Relaxed surfaces of Ta4Co3Au2 (I4/mcm)

Miller indices refer to the conventional cell with roughly a = 6.1 Å, c = 14.9 Å. A slab's termination, or an adsorbate's site, needn't be the most stable one. Unless it was free, the lattice is the bulk crystal's, which may come from another functional.

A (001) slab (8 Au, 12 Co and 16 Ta atoms), relaxed in r2SCAN:
36
Lattice="6.116 0 0 0 6.116 0 0 0 29.6165" pbc="T T F"
Au 3.796 0.751 7.786
Au 0.736 2.308 7.786
Co 3.089 3.161 8.576
Co 0.032 6.011 8.573
Ta 2.034 0.999 9.943
Ta 5.091 2.062 9.943
Ta 1.048 4.097 9.955
Ta 4.104 5.077 9.955
Co 0.004 0.014 11.094
Co 3.062 3.045 11.096
Ta 4.078 1.019 12.376
Ta 1.021 2.04 12.376
Ta 5.112 4.067 12.381
Ta 2.054 5.108 12.382
Co 0.001 0.001 13.553
Co 3.059 3.057 13.553
Au 2.081 0.977 14.814
Au 5.139 2.082 14.814
Au 0.977 4.035 14.803
Au 4.035 5.14 14.803
Co 6.115 -0.001 16.063
Co 3.057 3.059 16.064
Ta 4.062 1.009 17.235
Ta 1.004 2.05 17.235
Ta 5.096 4.077 17.241
Ta 2.037 5.098 17.24
Co 3.054 3.072 18.522
Co 6.112 6.103 18.521
Ta 2.01 1.039 19.661
Ta 5.07 2.019 19.661
Ta 1.024 4.057 19.674
Ta 4.083 5.12 19.674
Co 6.085 0.103 21.041
Co 3.026 2.953 21.044
Au 5.378 3.809 21.83
Au 2.322 5.366 21.831

A (001) slab (8 Au, 12 Co and 16 Ta atoms), relaxed in r2SCAN with the first 12 atoms held:
36
Lattice="6.116 0 0 0 6.116 0 0 0 28.3746" pbc="T T F"
Ta 4.077 1.019 12.353
Ta 1.019 2.039 12.353
Ta 5.097 4.077 12.353
Ta 2.039 5.097 12.353
Co 0 0 13.566
Co 3.058 3.058 13.566
Au 2.081 0.977 14.808
Au 5.139 2.081 14.808
Au 0.977 4.035 14.808
Au 4.035 5.139 14.808
Co 0 0 16.05
Co 3.058 3.058 16.05
Au 4.033 0.974 7.557
Au 0.974 2.083 7.557
Au 5.141 4.033 7.557
Au 2.083 5.141 7.557
Co 0 0 8.712
Co 3.058 3.058 8.712
Ta 2.047 1.012 9.913
Ta 5.104 2.047 9.913
Ta 1.012 4.069 9.913
Ta 4.069 5.104 9.913
Co 0 0 11.115
Co 3.058 3.058 11.115
Ta 4.077 1.019 17.238
Ta 1.019 2.039 17.238
Ta 5.097 4.077 17.238
Ta 2.039 5.097 17.238
Co 0 0 18.501
Co 3.058 3.058 18.501
Ta 2.036 1.022 19.669
Ta 5.094 2.036 19.669
Ta 1.022 4.08 19.669
Ta 4.08 5.094 19.669
Co 0 0 20.953
Co 3.058 3.058 20.953

A (100) slab (16 Au, 24 Co and 32 Ta atoms, net moment 1.5 μB), relaxed in r2SCAN:
72
Lattice="6.116 0 0 0 14.7165 0 0 0 27.132" pbc="T T F"
Co 1.929 2.76 7.282
Co 4.173 4.549 7.297
Co 6.11 11.02 7.656
Au 1.925 0.174 8.371
Au 4.195 7.168 8.368
Ta 3.948 2.4 8.618
Ta 2.18 4.935 8.615
Ta 2.044 9.742 8.665
Ta 4.062 12.292 8.658
Au 5.217 0.039 9.213
Au 0.892 7.281 9.214
Ta 5.138 9.761 9.484
Ta 0.979 12.276 9.486
Ta 0.964 2.537 9.584
Ta 5.15 4.806 9.582
Co 3.07 8.536 10.384
Co 3.062 11.022 10.44
Co 3.042 13.512 10.381
Co 3.028 1.207 10.505
Co 3.09 6.138 10.508
Co 3.056 3.671 10.584
Au 0.853 -0.001 11.402
Au 5.27 7.334 11.415
Ta 0.979 9.783 11.511
Ta 5.134 12.265 11.505
Ta 5.087 2.428 11.582
Ta 1.03 4.916 11.587
Ta 4.085 9.761 12.491
Ta 2.027 12.287 12.486
Au 4.008 14.648 12.546
Ta 2.03 2.41 12.578
Ta 4.083 4.931 12.583
Au 2.099 7.404 12.561
Co 6.114 11.024 13.532
Co 0.019 13.484 13.546
Co 6.093 1.207 13.571
Co 6.114 3.666 13.6
Co 0.019 6.125 13.586
Co 6.093 8.565 13.561
Ta 4.083 12.289 14.549
Au 2.099 0.046 14.571
Ta 4.085 2.403 14.641
Ta 2.027 4.929 14.646
Au 4.008 7.289 14.586
Ta 2.03 9.768 14.554
Ta 5.087 9.786 15.55
Ta 1.03 12.274 15.545
Ta 0.979 2.424 15.621
Ta 5.134 4.906 15.627
Au 0.853 7.358 15.73
Au 5.27 14.692 15.717
Co 3.056 11.029 16.548
Co 3.028 8.565 16.627
Co 3.09 13.496 16.624
Co 3.07 1.178 16.748
Co 3.062 3.664 16.692
Co 3.042 6.154 16.751
Ta 0.964 9.895 17.548
Ta 5.138 2.403 17.648
Ta 0.979 4.918 17.646
Ta 5.15 12.165 17.55
Au 5.217 7.397 17.919
Au 0.892 14.639 17.918
Ta 2.044 2.384 18.467
Ta 4.062 4.934 18.474
Ta 3.948 9.758 18.514
Ta 2.18 12.293 18.517
Au 1.925 7.533 18.761
Au 4.195 14.527 18.764
Co 6.11 3.661 19.476
Co 4.173 11.908 19.835
Co 1.929 10.118 19.85

A (001) slab with F added as an adsorbate (8 Au, 12 Co, 1 F and 16 Ta atoms, net moment 0.9 μB), relaxed in r2SCAN with the first 20 atoms held:
37
Lattice="6.116 0 0 0 6.116 0 0 0 29.6165" pbc="T T F"
Au 3.796 0.751 6.536
Au 0.736 2.308 6.536
Co 3.089 3.161 7.326
Co 0.032 6.011 7.323
Ta 2.034 0.999 8.693
Ta 5.091 2.062 8.693
Ta 1.048 4.097 8.705
Ta 4.104 5.077 8.705
Co 0.004 0.014 9.844
Co 3.062 3.045 9.846
Ta 4.078 1.019 11.126
Ta 1.021 2.04 11.126
Ta 5.112 4.067 11.131
Ta 2.054 5.108 11.132
Co 0.001 0.001 12.303
Co 3.059 3.057 12.303
Au 2.081 0.977 13.564
Au 5.139 2.082 13.564
Au 0.977 4.035 13.553
Au 4.035 5.14 13.553
Co 0.002 0.001 14.82
Co 3.054 3.058 14.804
Ta 4.082 1.021 16.006
Ta 1.005 2.049 15.98
Ta 5.101 4.07 15.979
Ta 2.039 5.093 15.99
Co 6.103 0.007 17.293
Co 3.078 3.064 17.26
Ta 2.056 1.017 18.348
Ta 1.003 4.046 18.443
Ta 4.065 5.069 18.36
Ta 5.063 2.005 18.554
Co 2.909 2.985 19.7
Co 0.193 0.091 19.846
F 4.974 1.353 20.544
Au 5.174 4.063 20.646
Au 2.464 5.36 20.602

A (001) slab with F added as an adsorbate (8 Au, 12 Co, 1 F and 16 Ta atoms, net moment 0.8 μB), relaxed in r2SCAN with the first 20 atoms held:
37
Lattice="6.116 0 0 0 6.116 0 0 0 29.6165" pbc="T T F"
Au 3.796 0.751 6.536
Au 0.736 2.308 6.536
Co 3.089 3.161 7.326
Co 0.032 6.011 7.323
Ta 2.034 0.999 8.693
Ta 5.091 2.062 8.693
Ta 1.048 4.097 8.705
Ta 4.104 5.077 8.705
Co 0.004 0.014 9.844
Co 3.062 3.045 9.846
Ta 4.078 1.019 11.126
Ta 1.021 2.04 11.126
Ta 5.112 4.067 11.131
Ta 2.054 5.108 11.132
Co 0.001 0.001 12.303
Co 3.059 3.057 12.303
Au 2.081 0.977 13.564
Au 5.139 2.082 13.564
Au 0.977 4.035 13.553
Au 4.035 5.14 13.553
Co 3.057 3.062 14.816
Co 6.114 6.115 14.814
Ta 4.06 1.011 15.985
Ta 1.01 2.05 15.99
Ta 5.099 4.075 15.999
Ta 2.037 5.1 15.997
Co 3.048 3.069 17.286
Co 6.109 6.102 17.266
Ta 2.018 1.049 18.431
Ta 5.07 2.024 18.397
Ta 1.037 4.062 18.44
Ta 4.083 5.109 18.425
Co 6.044 0.105 19.794
Co 3.031 2.941 19.798
Au 5.466 3.776 20.563
Au 2.305 5.453 20.572
F 3.036 2.926 21.607
